Relaxed structures from a DFT study of Sb on Sc's site in ScAl7N8 (Cm)

They can include metastable forms and reference structures, such as a clean host or a free molecule. Learned potentials proposed many of the starting structures, and made any amorphous part.

A periodic cell (Al28N32SbSc3, charge +2), relaxed in r2SCAN:
64
Lattice="-5.0116 6.3218 5.4805 5.0116 6.3218 -5.4805 -5.0257 6.3218 -5.484" pbc="T T T"
Al 0.04 11.059 -8.183
N -0.634 9.502 -7.446
Al -2.514 9.489 -7.331
Al -2.455 12.644 -7.302
N -0.53 12.643 -7.306
Sb -5.002 6.325 -5.488
N -3.013 6.321 -5.48
Al 0.033 6.322 -5.46
N 1.978 6.321 -5.466
Al -4.968 9.512 -5.486
N -3.033 9.478 -5.468
Sc -0.023 9.493 -5.494
N 2.057 9.474 -5.478
N -2.967 12.644 -5.484
Al -4.968 15.773 -5.485
N -3.033 15.808 -5.469
N -0.591 7.802 -4.507
N -5.594 7.933 -4.536
Al -2.451 7.929 -4.513
Al 2.487 7.913 -4.538
N -5.607 10.941 -4.494
Al -2.474 11.088 -4.537
N -0.59 11.165 -4.473
Al -2.474 14.199 -4.536
N -5.607 14.345 -4.493
N -5.592 17.356 -4.538
N -3.079 4.73 -2.73
Al 0.031 4.769 -2.735
N 1.941 4.756 -2.731
Al -4.972 7.905 -2.702
N -3.079 7.913 -2.729
Al 0.03 7.874 -2.735
N 1.94 7.887 -2.73
Al -4.983 11.033 -2.739
Al 0.049 11.04 -2.747
N -3.072 11.052 -2.721
N -3.073 14.235 -2.721
Al -4.983 14.254 -2.739
N -5.644 9.463 -1.966
N -0.622 6.322 -1.934
Al -7.525 9.475 -1.85
Al -7.434 12.643 -1.879
N -0.607 12.643 -1.864
Al -2.44 3.158 -1.821
N -0.521 3.16 -1.823
Al -2.5 6.321 -1.835
Al -2.44 9.485 -1.821
N -0.52 9.483 -1.823
N -5.539 12.643 -1.822
Al -2.571 12.643 -1.839
Al -4.975 6.322 0.035
N -3.023 6.321 0.019
Sc -0.018 6.321 0.012
Sc -5.034 9.471 -0.013
N -2.954 9.49 0.003
Al -2.464 4.722 0.94
Al -2.464 7.92 0.939
Al -2.523 11.052 0.942
N -5.601 7.799 1.009
Al -7.461 11.035 0.967
N -5.601 11.163 0.974
Al -4.962 7.924 2.735
N -3.071 4.756 2.764
N -3.071 7.886 2.764

A periodic cell (Al28N32SbSc3), relaxed in r2SCAN:
64
Lattice="-5.0116 6.3218 5.4805 5.0116 6.3218 -5.4805 -5.0257 6.3218 -5.484" pbc="T T T"
Al 0.013 11.058 -8.228
N -0.635 9.489 -7.455
Al -2.513 9.469 -7.321
Al -2.437 12.643 -7.285
N -0.517 12.643 -7.298
Al -0.216 6.322 -5.454
N 1.84 6.321 -5.463
Al -4.997 9.452 -5.46
N -3.034 9.455 -5.458
Sc 0.012 9.528 -5.507
N 2.067 9.492 -5.491
Sc -5.042 12.643 -5.465
N -2.965 12.643 -5.469
Al -4.995 15.835 -5.459
N -3.033 15.832 -5.459
N -5.704 7.938 -4.514
Al -2.343 7.907 -4.526
Al 2.423 7.882 -4.545
N -5.606 10.932 -4.518
Al -2.47 11.072 -4.534
N -0.589 11.175 -4.48
Al -2.47 14.213 -4.535
N -5.606 14.355 -4.518
N -5.704 17.349 -4.515
N -0.461 7.925 -4.428
N -3.08 4.737 -2.754
N -3.08 7.906 -2.754
Al -4.96 11.021 -2.775
Al -4.96 14.267 -2.774
Al 0.067 4.739 -2.682
N 1.957 4.755 -2.685
Al -4.999 7.906 -2.748
Al 0.068 7.904 -2.682
N 1.958 7.887 -2.685
N -3.069 11.022 -2.733
Al 0.016 11.085 -2.727
N -3.069 14.265 -2.735
N -5.646 9.476 -1.974
N -5.438 12.643 -1.965
Al -2.503 6.321 -1.854
N -0.619 6.322 -1.93
Al -7.344 12.643 -1.866
N -0.741 12.643 -1.905
N -0.519 3.139 -1.802
Al -2.433 3.169 -1.83
Al -7.524 9.496 -1.841
Al -2.432 9.474 -1.83
N -0.518 9.504 -1.801
Al -2.645 12.644 -1.812
Al -4.97 6.321 0.032
N -3.017 6.322 0.011
Sc -4.999 9.436 -0.026
N -2.943 9.474 -0.01
Sb -9.941 12.644 -0.028
N -7.26 12.643 -0.013
Al -2.46 4.721 0.942
Al -2.46 7.923 0.943
Al -2.588 11.082 0.935
N -5.6 7.789 1
Al -7.354 11.057 0.954
N -5.472 11.04 1.051
N -3.078 4.773 2.762
Al -4.996 7.879 2.753
N -3.079 7.87 2.763

A periodic cell (Al28N32SbSc3, charge -2), relaxed in r2SCAN:
64
Lattice="-5.0116 6.3218 5.4805 5.0116 6.3218 -5.4805 -5.0257 6.3218 -5.484" pbc="T T T"
Al -0.03 11.059 -8.264
N -0.619 9.466 -7.418
Al -2.494 9.498 -7.335
N -0.536 12.641 -7.254
Al -2.455 12.651 -7.272
Sb -4.706 6.595 -5.613
Al -0.227 6.33 -5.461
N 1.793 6.317 -5.459
Al -4.963 9.327 -5.49
N -2.962 9.539 -5.459
Sc -0.021 9.542 -5.483
N 2.028 9.486 -5.484
N -2.959 12.67 -5.449
N -3.042 15.836 -5.45
Al -5.038 15.892 -5.424
Al -2.362 7.948 -4.562
Al 2.393 7.869 -4.523
N -5.597 10.885 -4.543
Al -2.449 11.111 -4.52
Al -2.466 14.233 -4.51
N -5.593 14.314 -4.547
N -0.477 7.931 -4.409
N -5.793 7.962 -4.408
N -0.575 11.198 -4.448
N -5.832 17.185 -4.405
N -3.106 7.917 -2.772
Al -4.976 11.002 -2.793
Al -4.971 14.267 -2.789
N -3.111 4.749 -2.748
Al 0.015 4.756 -2.686
N 1.898 4.78 -2.657
Al -5.037 7.897 -2.725
Al 0.033 7.913 -2.661
N 1.912 7.896 -2.651
N -3.09 11.026 -2.74
Al 0.005 11.088 -2.687
N -3.083 14.265 -2.723
N -5.438 12.634 -2.004
Al -2.537 6.327 -1.86
N -0.66 6.338 -1.922
N -5.665 9.483 -1.942
N -0.763 12.606 -1.927
Al -7.334 12.685 -1.916
Al -2.464 3.181 -1.826
N -0.572 3.186 -1.812
Al -7.541 9.503 -1.825
Al -2.463 9.486 -1.831
N -0.547 9.502 -1.792
Al -2.636 12.636 -1.79
N -7.217 12.691 -0.07
N -3.02 6.319 0.012
Sc -0.01 6.287 0.011
Sc -5.058 9.456 0.017
N -3.016 9.461 -0.043
Al -4.971 6.341 0.072
Al -2.451 4.701 0.933
Al -2.447 7.947 0.908
Al -7.46 11.124 0.923
Al -2.585 11.07 0.946
N -5.596 7.8 1.058
N -5.541 11.074 1.059
N -3.037 7.914 2.705
N -3.079 4.781 2.76
Al -4.969 7.878 2.867

A periodic cell (Al28N32SbSc3, charge -2, atomic moments summing to 1 μB), relaxed in r2SCAN:
64
Lattice="-5.0116 6.3218 5.4805 5.0116 6.3218 -5.4805 -5.0257 6.3218 -5.484" pbc="T T T"
Al -0.003 11.094 -8.261
N -0.645 9.508 -7.448
Al -2.52 9.485 -7.326
Al -2.453 12.652 -7.274
N -0.537 12.652 -7.265
Sb -4.675 6.331 -5.469
Al -0.201 6.33 -5.458
N 1.795 6.331 -5.464
Al -4.999 9.384 -5.455
N -3.01 9.489 -5.454
Sc -0.038 9.537 -5.492
N 2.01 9.503 -5.498
Sc -5.045 12.652 -5.457
N -2.968 12.652 -5.452
N -3.011 15.816 -5.453
Al -4.999 15.92 -5.455
Al -2.396 7.894 -4.535
Al 2.394 7.894 -4.538
N -5.801 7.996 -4.465
N -5.607 10.927 -4.546
Al -2.462 11.087 -4.514
N -0.583 11.187 -4.451
Al -2.462 14.217 -4.515
N -5.606 14.377 -4.547
N -5.796 17.31 -4.467
N -0.487 7.928 -4.413
Al -5.015 7.889 -2.78
Al -4.989 11.014 -2.79
Al -4.989 14.291 -2.79
N -3.083 4.736 -2.73
Al 0.029 4.744 -2.667
N 1.913 4.773 -2.663
N -3.083 7.926 -2.731
Al 0.028 7.916 -2.666
N 1.912 7.888 -2.662
N -3.104 11.024 -2.735
Al 0.009 11.127 -2.661
N -3.105 14.282 -2.735
N -5.657 9.475 -1.968
N -5.451 12.653 -2.008
N -0.646 6.33 -1.911
Al -7.373 12.652 -1.886
N -0.807 12.652 -1.943
N -0.545 3.149 -1.795
Al -2.454 3.168 -1.819
Al -2.527 6.331 -1.848
Al -7.532 9.497 -1.845
Al -2.453 9.493 -1.82
N -0.544 9.513 -1.795
Al -2.652 12.653 -1.81
N -3.021 6.331 0.02
Sc -5.045 9.445 -0.014
N -2.997 9.482 -0.017
N -7.154 12.649 -0.05
Al -4.975 6.331 0.059
Al -2.462 4.709 0.929
Al -2.461 7.952 0.929
Al -7.405 11.086 0.948
Al -2.613 11.092 0.943
N -5.594 7.798 1.028
N -5.498 11.052 1.067
N -3.073 4.765 2.736
N -3.073 7.896 2.736
Al -5.002 7.857 2.819

A periodic cell (Al28N32SbSc3, charge -4), relaxed in r2SCAN:
64
Lattice="-5.0116 6.3218 5.4805 5.0116 6.3218 -5.4805 -5.0257 6.3218 -5.484" pbc="T T T"
Al 0.012 11.105 -8.3
N -0.631 9.5 -7.447
Al -2.5 9.49 -7.338
Al -2.446 12.645 -7.273
N -0.53 12.643 -7.259
Sb -4.42 6.334 -5.473
Al -0.204 6.32 -5.454
N 1.76 6.321 -5.475
Al -4.975 9.284 -5.463
N -2.96 9.508 -5.459
Sc -0.068 9.515 -5.488
N 1.976 9.485 -5.51
N -2.967 15.785 -5.46
Al -4.98 15.997 -5.461
Sc -5.022 12.641 -5.45
N -2.943 12.646 -5.444
N -5.596 10.896 -4.587
N -5.595 14.382 -4.585
Al -2.441 7.858 -4.55
Al 2.388 7.877 -4.539
Al -2.433 11.088 -4.501
N -0.556 11.175 -4.452
Al -2.434 14.204 -4.501
N -0.503 7.913 -4.391
N -5.865 8.035 -4.421
N -5.867 17.232 -4.411
Al -4.998 7.856 -2.822
Al -5.003 10.99 -2.823
N -3.13 10.997 -2.75
Al -5.002 14.295 -2.82
N -3.131 14.292 -2.75
N -3.058 4.718 -2.703
Al 0.015 4.726 -2.653
N -3.057 7.928 -2.7
Al 0.013 7.917 -2.653
N 1.89 4.775 -2.646
N 1.89 7.871 -2.647
Al 0.022 11.157 -2.614
N -5.45 12.642 -2.071
N -0.9 12.646 -2.075
N -5.645 9.46 -1.973
N -0.643 6.321 -1.897
Al -7.514 9.477 -1.857
Al -7.393 12.644 -1.908
Al -2.456 3.144 -1.813
N -0.549 3.13 -1.794
Al -2.517 6.322 -1.842
Al -2.456 9.501 -1.813
N -0.548 9.516 -1.795
Al -2.674 12.644 -1.832
N -7.092 12.639 -0.101
N -3.011 6.321 0.019
Sc -5.079 9.45 -0.01
N -3.035 9.479 -0.031
Al -4.962 6.323 0.066
Al -2.451 4.675 0.902
Al -2.449 7.967 0.901
Al -7.447 11.105 0.932
Al -2.621 11.086 0.943
N -5.567 7.794 1.028
N -5.513 11.049 1.09
N -3.047 4.734 2.7
N -3.044 7.912 2.699
Al -4.988 7.813 2.866

A periodic cell (Al28N32SbSc3, charge -3, atomic moments summing to 0.5 μB), relaxed in r2SCAN:
64
Lattice="-5.0116 6.3218 5.4805 5.0116 6.3218 -5.4805 -5.0257 6.3218 -5.484" pbc="T T T"
Al -0.016 11.079 -8.271
N -0.622 9.481 -7.423
Al -2.494 9.502 -7.336
N -0.535 12.646 -7.252
Al -2.453 12.654 -7.271
Sb -4.546 6.499 -5.567
Al -0.216 6.328 -5.456
N 1.771 6.319 -5.461
Al -4.96 9.296 -5.476
N -2.949 9.54 -5.458
Sc -0.053 9.537 -5.474
N 1.997 9.488 -5.496
Sc -5.031 12.62 -5.462
N -3.015 15.823 -5.453
N -2.953 12.668 -5.445
Al -5.017 15.938 -5.435
Al -2.413 7.908 -4.561
N -5.596 10.884 -4.562
N -5.592 14.341 -4.563
Al 2.386 7.874 -4.53
Al -2.443 11.111 -4.508
Al -2.457 14.229 -4.505
N -0.496 7.926 -4.398
N -5.832 7.981 -4.425
N -0.568 11.201 -4.438
N -5.85 17.194 -4.393
Al -5.025 7.882 -2.773
Al -4.991 11 -2.806
Al -4.988 14.281 -2.8
N -3.093 4.743 -2.733
Al 0.014 4.745 -2.668
N -3.086 7.93 -2.732
Al 0.019 7.921 -2.656
N -3.11 11.022 -2.741
N -3.107 14.28 -2.733
N 1.892 4.785 -2.649
N 1.897 7.89 -2.648
Al 0.012 11.135 -2.647
N -5.66 9.474 -1.958
N -5.45 12.639 -2.034
N -0.827 12.643 -1.962
Al -2.531 6.332 -1.853
N -0.655 6.334 -1.911
Al -7.372 12.669 -1.906
Al -2.465 3.17 -1.818
N -0.564 3.163 -1.799
Al -7.533 9.497 -1.84
Al -2.461 9.5 -1.822
N -0.549 9.519 -1.79
Al -2.655 12.647 -1.8
N -7.146 12.662 -0.077
N -3.017 6.324 0.015
Sc -5.066 9.454 0.004
N -3.026 9.474 -0.038
Al -4.968 6.34 0.074
Al -2.451 4.69 0.917
Al -2.445 7.962 0.903
Al -7.454 11.12 0.926
Al -2.599 11.079 0.949
N -5.587 7.804 1.051
N -5.528 11.061 1.076
N -3.064 4.761 2.727
N -3.037 7.923 2.698
Al -4.974 7.853 2.873

A periodic cell (Al28N32SbSc3, charge -1, atomic moments summing to 0.5 μB), relaxed in r2SCAN:
64
Lattice="-5.0116 6.3218 5.4805 5.0116 6.3218 -5.4805 -5.0257 6.3218 -5.484" pbc="T T T"
Al 0.003 11.075 -8.211
N -0.634 9.495 -7.436
Al -2.511 9.476 -7.311
Al -2.439 12.649 -7.274
N -0.52 12.652 -7.267
Al -0.211 6.323 -5.455
N 1.818 6.327 -5.464
N -3.023 9.466 -5.452
Sc -0.001 9.528 -5.484
N 2.052 9.496 -5.498
N -2.959 12.644 -5.456
Sc -5.037 12.661 -5.461
N -2.997 15.809 -5.458
Al -4.976 15.922 -5.471
Al -5.001 9.406 -5.446
Al -2.379 7.89 -4.541
Al 2.441 7.881 -4.543
N -5.74 7.959 -4.479
N -5.592 10.936 -4.535
Al -2.458 11.075 -4.524
N -0.575 11.179 -4.453
Al -2.454 14.212 -4.529
N -5.591 14.393 -4.534
N -0.483 7.918 -4.424
N -5.738 17.364 -4.448
N -3.082 4.74 -2.756
Al -5.011 7.901 -2.766
N -3.086 7.91 -2.751
Al -4.963 11.023 -2.784
Al -4.964 14.287 -2.784
Al 0.06 4.742 -2.672
N 1.944 4.762 -2.666
Al 0.054 7.904 -2.683
N 1.942 7.886 -2.675
N -3.075 11.028 -2.733
Al 0.033 11.1 -2.672
N -3.078 14.275 -2.74
N -5.638 9.483 -1.971
N -5.435 12.654 -1.987
Al -2.509 6.329 -1.858
N -0.627 6.322 -1.922
Al -7.338 12.635 -1.885
N -0.767 12.679 -1.949
N -0.525 3.149 -1.8
Al -2.439 3.168 -1.828
Al -7.514 9.495 -1.846
Al -2.438 9.48 -1.829
N -0.536 9.491 -1.808
Al -2.645 12.655 -1.808
Sb -9.823 12.547 -0.119
N -3.007 6.33 0.011
Sc -5.006 9.444 -0.024
N -2.953 9.486 -0.008
N -7.227 12.632 -0.033
Al -4.961 6.322 0.055
Al -2.446 4.715 0.927
Al -2.445 7.941 0.936
Al -7.359 11.052 0.94
Al -2.591 11.099 0.948
N -5.585 7.796 1.006
N -5.475 11.043 1.062
N -3.051 4.764 2.733
Al -4.994 7.891 2.767
N -3.069 7.88 2.757

A periodic cell (Al28N32SbSc3, charge +1, atomic moments summing to 0.7 μB), relaxed in r2SCAN:
64
Lattice="-5.0116 6.3218 5.4805 5.0116 6.3218 -5.4805 -5.0257 6.3218 -5.484" pbc="T T T"
Al 0.034 11.073 -8.21
N -0.642 9.509 -7.46
Al -2.522 9.484 -7.328
Al -2.448 12.647 -7.296
N -0.528 12.647 -7.297
Sb -4.948 6.411 -5.554
Al 0.014 6.321 -5.451
N 1.956 6.331 -5.468
Al -4.988 9.488 -5.461
N -3.037 9.469 -5.462
Sc -0.018 9.489 -5.511
N 2.051 9.484 -5.478
N -2.964 12.642 -5.477
Al -4.978 15.816 -5.475
N -3.036 15.811 -5.459
N -2.824 6.295 -5.45
N -0.562 7.819 -4.488
Al -2.427 7.914 -4.508
Al 2.478 7.917 -4.523
N -5.658 7.995 -4.452
N -5.612 10.957 -4.496
Al -2.476 11.078 -4.537
N -0.59 11.15 -4.503
Al -2.471 14.206 -4.535
N -5.606 14.356 -4.503
N -5.583 17.398 -4.549
Al 0.031 11.046 -2.761
N -3.077 4.729 -2.722
Al 0.044 4.76 -2.719
N 1.951 4.76 -2.724
Al -4.985 7.92 -2.692
N -3.08 7.914 -2.721
Al 0.033 7.88 -2.72
N 1.932 7.89 -2.705
Al -4.992 11.034 -2.741
N -3.094 11.036 -2.73
N -3.087 14.249 -2.727
Al -4.987 14.263 -2.748
N -0.705 12.611 -1.994
N -0.623 6.318 -1.929
N -5.649 9.482 -1.936
Al -7.419 12.641 -1.851
Al -2.596 12.64 -1.851
Al -2.441 3.159 -1.818
N -0.523 3.155 -1.816
Al -2.503 6.32 -1.833
Al -7.529 9.484 -1.836
Al -2.438 9.488 -1.822
N -0.522 9.485 -1.823
N -5.52 12.651 -1.836
Al -4.979 6.322 0.033
N -3.026 6.327 0.022
Sc -0.014 6.329 0.014
Sc -5.006 9.475 -0.002
N -2.931 9.5 0.006
Al -2.468 4.726 0.942
Al -2.461 7.925 0.944
Al -2.494 11.077 0.938
N -5.599 7.807 0.994
Al -7.432 11.032 0.978
N -5.565 11.143 0.998
Al -4.982 7.893 2.742
N -3.076 4.761 2.765
N -3.074 7.878 2.763

A periodic cell (Al56N64SbSc7, charge +2), relaxed in r2SCAN:
128
Lattice="-10.0372 -6.3218 -0.0035 10.0372 -6.3218 0.0035 0.0141 -6.3218 10.9645" pbc="T T T"
N -2.941 -9.488 0.003
N 1.982 -9.493 0.017
Al 0.051 -9.449 -0.001
Sb -10.018 -6.32 -0.002
N -8.02 -6.322 0.001
Al -4.95 -6.322 0.026
N -3.014 -6.322 0.017
Sc -0.008 -6.322 0.007
N 2.065 -6.322 0.001
Al 5.017 -6.322 0.028
N 6.991 -6.322 0.021
N -2.941 -3.155 0.003
N 1.982 -3.151 0.017
Al -2.539 -11.053 0.948
N -0.578 -11.023 0.957
Al 2.577 -11.034 0.976
N -0.578 -8.018 0.99
Al -7.459 -7.932 0.973
Al -2.461 -7.918 0.951
Al 2.554 -7.883 0.953
Al 7.499 -7.912 0.951
N -5.607 -7.794 0.98
N 4.439 -7.818 0.989
N -5.608 -4.849 0.979
Al 2.554 -4.76 0.953
N 4.439 -4.826 0.988
Al -2.461 -4.725 0.951
N -0.578 -4.626 0.99
N -0.577 -1.62 0.955
N -8.103 -7.914 2.749
Al -4.985 -4.763 2.75
Al -4.997 -11.08 2.753
N -3.079 -11.08 2.754
Al 0.044 -11.052 2.792
N 1.934 -11.052 2.753
Al -9.993 -7.913 2.788
Al -4.985 -7.881 2.75
N -3.079 -7.888 2.752
Al 0.038 -7.92 2.751
N 1.942 -7.918 2.758
Al 5.041 -7.885 2.756
N 6.959 -7.886 2.757
N -3.079 -4.756 2.752
Al 0.038 -4.723 2.751
N 1.941 -4.726 2.758
N -0.633 -9.494 3.52
N -5.646 -6.322 3.54
N 4.391 -6.322 3.547
N -0.633 -3.149 3.52
Al -2.521 -9.481 3.64
Al 7.517 -9.485 3.643
Al 2.509 -6.322 3.646
Al -2.447 -12.644 3.665
N -0.524 -12.644 3.655
Al 2.518 -12.644 3.65
Al -7.455 -9.489 3.665
N -5.54 -9.479 3.66
Al 2.583 -9.476 3.668
N 4.498 -9.486 3.664
Al -2.44 -6.322 3.658
N -0.519 -6.322 3.664
N -2.946 -12.644 5.482
Al 0.042 -12.644 5.519
N 1.99 -12.644 5.497
Sc 5.012 -12.644 5.482
N -7.986 -9.484 5.479
Al -4.977 -9.483 5.51
N -3.019 -9.482 5.497
Sc -0.021 -9.472 5.475
N 2.052 -9.482 5.483
Al 5.06 -9.483 5.514
N 7.018 -9.484 5.5
Sc 10.015 -9.494 5.478
N -2.95 -6.322 5.479
Al 0.042 -6.322 5.513
N 1.989 -6.322 5.503
Sc 5.017 -6.322 5.484
Al -2.46 -14.209 6.426
Al 2.555 -14.241 6.426
Al -2.459 -11.079 6.427
Al 7.565 -11.081 6.428
Al -7.478 -11.046 6.416
Al 2.555 -11.046 6.426
Al -2.472 -7.884 6.425
Al 2.56 -7.919 6.42
N -0.573 -14.138 6.468
N -0.573 -11.15 6.467
N -5.598 -10.969 6.473
N 4.44 -10.967 6.472
N -5.598 -7.998 6.468
N 4.44 -7.997 6.476
N -0.585 -7.794 6.495
N -0.585 -4.849 6.495
Al -4.972 -14.246 8.226
N -3.067 -14.237 8.241
Al 0.046 -14.199 8.224
N 1.95 -14.213 8.242
N -8.091 -11.082 8.245
N -3.066 -11.051 8.241
Al 0.046 -11.089 8.224
N 1.95 -11.075 8.241
N 6.97 -11.051 8.247
Al -9.98 -11.039 8.212
Al -4.972 -11.042 8.226
Al 5.05 -11.042 8.227
Al -4.987 -7.924 8.224
N -3.067 -7.915 8.243
Al 0.057 -7.927 8.215
N 1.947 -7.884 8.249
N -0.607 -12.644 9.036
N -5.631 -9.485 9.03
N 4.406 -9.481 9.033
Al -2.432 -15.8 9.137
N -0.51 -15.808 9.147
Al 2.53 -15.799 9.12
Al -7.417 -12.644 9.085
Al -2.49 -12.644 9.121
Al 2.589 -12.644 9.138
N 4.511 -12.644 9.144
Al 7.459 -12.644 9.132
Al -2.432 -9.487 9.136
N -0.51 -9.479 9.147
Al 2.53 -9.489 9.12
N -0.605 -6.322 9.097
N -5.531 -12.644 9.157
Sc -5.004 -15.797 10.958
Sc -5.004 -9.49 10.958
Al 0.066 -9.517 10.963

A periodic cell (Al56N64SbSc7), relaxed in r2SCAN:
128
Lattice="-10.0372 -6.3218 -0.0035 10.0372 -6.3218 0.0035 0.0141 -6.3218 10.9645" pbc="T T T"
Al 0.007 -9.491 0.025
N 1.961 -9.508 0.025
Al -5.201 -6.322 0.025
N -3.065 -6.322 0.018
Sc -0.055 -6.322 0.005
N 2.026 -6.322 0.004
Al 4.976 -6.322 0.039
N 6.909 -6.322 0.021
Al 0.007 -3.152 0.025
N 1.961 -3.136 0.026
Al -2.543 -11.072 0.943
Al -2.519 -7.91 0.942
Al 2.517 -7.895 0.949
Al 7.495 -7.894 0.947
Al -2.519 -4.734 0.942
Al 2.517 -4.748 0.949
Al 2.678 -11.053 0.957
N -0.662 -11.021 0.974
N -0.61 -8.017 0.991
Al -7.359 -7.912 0.954
N -5.477 -7.913 1.04
N 4.396 -7.808 1.002
N 4.395 -4.835 1.001
N -5.477 -4.73 1.04
N -0.61 -4.626 0.991
N -0.661 -1.622 0.974
Al 0.032 -11.061 2.746
N 1.939 -11.057 2.73
Al -10.005 -7.904 2.743
N -8.098 -7.909 2.726
Al 0.014 -7.926 2.746
Al 0.013 -4.717 2.747
N -3.108 -11.081 2.76
Al -4.945 -7.9 2.782
N -3.05 -7.89 2.786
N 1.921 -7.921 2.761
Al 5.018 -7.886 2.76
N 6.929 -7.885 2.764
N -3.05 -4.754 2.786
Al 5.018 -4.757 2.759
Al -4.945 -4.744 2.782
N 1.92 -4.723 2.761
N -0.626 -9.507 3.529
N -5.638 -6.322 3.538
N -0.627 -3.137 3.53
Al 2.517 -12.644 3.628
Al -2.51 -9.494 3.641
Al 7.527 -9.473 3.645
Al 2.487 -6.322 3.644
N 4.369 -6.322 3.557
Al -2.454 -12.644 3.657
N -0.531 -12.644 3.655
Al -7.467 -9.48 3.656
N -5.55 -9.483 3.68
Al 2.57 -9.486 3.659
N 4.487 -9.482 3.683
Al -2.431 -6.322 3.676
N -0.518 -6.322 3.672
N -2.952 -12.643 5.481
Al 0.036 -12.643 5.505
N 1.985 -12.644 5.487
Sc 5 -12.643 5.485
N -7.993 -9.484 5.478
Al -4.988 -9.482 5.509
N -3.026 -9.482 5.499
Sc -0.024 -9.474 5.479
N 2.044 -9.482 5.481
Al 5.049 -9.483 5.512
N 7.011 -9.484 5.502
Sc 10.013 -9.491 5.482
N -2.964 -6.322 5.492
Al 0.031 -6.321 5.519
N 1.978 -6.322 5.504
Sc 5.008 -6.322 5.487
Al -2.458 -14.208 6.424
Al 2.535 -14.241 6.426
Al -2.458 -11.079 6.425
Al 7.555 -11.08 6.44
Al -7.49 -11.048 6.426
Al 2.535 -11.045 6.427
Al -2.482 -7.884 6.437
Al 2.547 -7.917 6.429
N -0.575 -14.132 6.464
N -0.575 -11.155 6.464
N -5.608 -10.96 6.455
N 4.419 -10.969 6.466
N -5.618 -7.996 6.462
N 4.429 -8.005 6.458
N -0.596 -7.799 6.489
N -0.596 -4.843 6.488
N -3.054 -14.26 8.226
Al 0.018 -14.204 8.233
N 1.927 -14.216 8.242
N -8.109 -11.101 8.245
Al 0.019 -11.083 8.233
N 1.927 -11.071 8.241
Al -4.954 -11.031 8.199
N -3.053 -11.028 8.227
Al 5.013 -11.037 8.227
N 6.921 -11.046 8.242
Al -5.024 -7.929 8.223
N -3.116 -7.92 8.238
Al 0.024 -7.881 8.237
N 1.929 -7.865 8.248
Al 5.082 -7.935 8.202
Al 0.025 -4.761 8.236
N -5.433 -12.644 9.024
N -0.643 -12.643 9.03
N -5.666 -9.498 9.012
N 4.372 -9.468 9.016
Al -2.437 -15.814 9.136
N -0.522 -15.817 9.145
Al 2.494 -15.82 9.128
Al -7.335 -12.643 9.106
Al -2.552 -12.644 9.136
Al 2.551 -12.644 9.142
N 4.469 -12.644 9.144
Al 7.422 -12.644 9.139
Al -2.437 -9.473 9.136
N -0.521 -9.47 9.145
Al 2.494 -9.467 9.129
N -0.736 -6.321 9.05
Sc 5.044 -15.767 10.942
Sb -9.886 -12.643 10.926
Sc 5.044 -9.521 10.942
N -2.934 -15.823 10.957
N -7.253 -12.644 10.958
N -2.933 -9.464 10.957
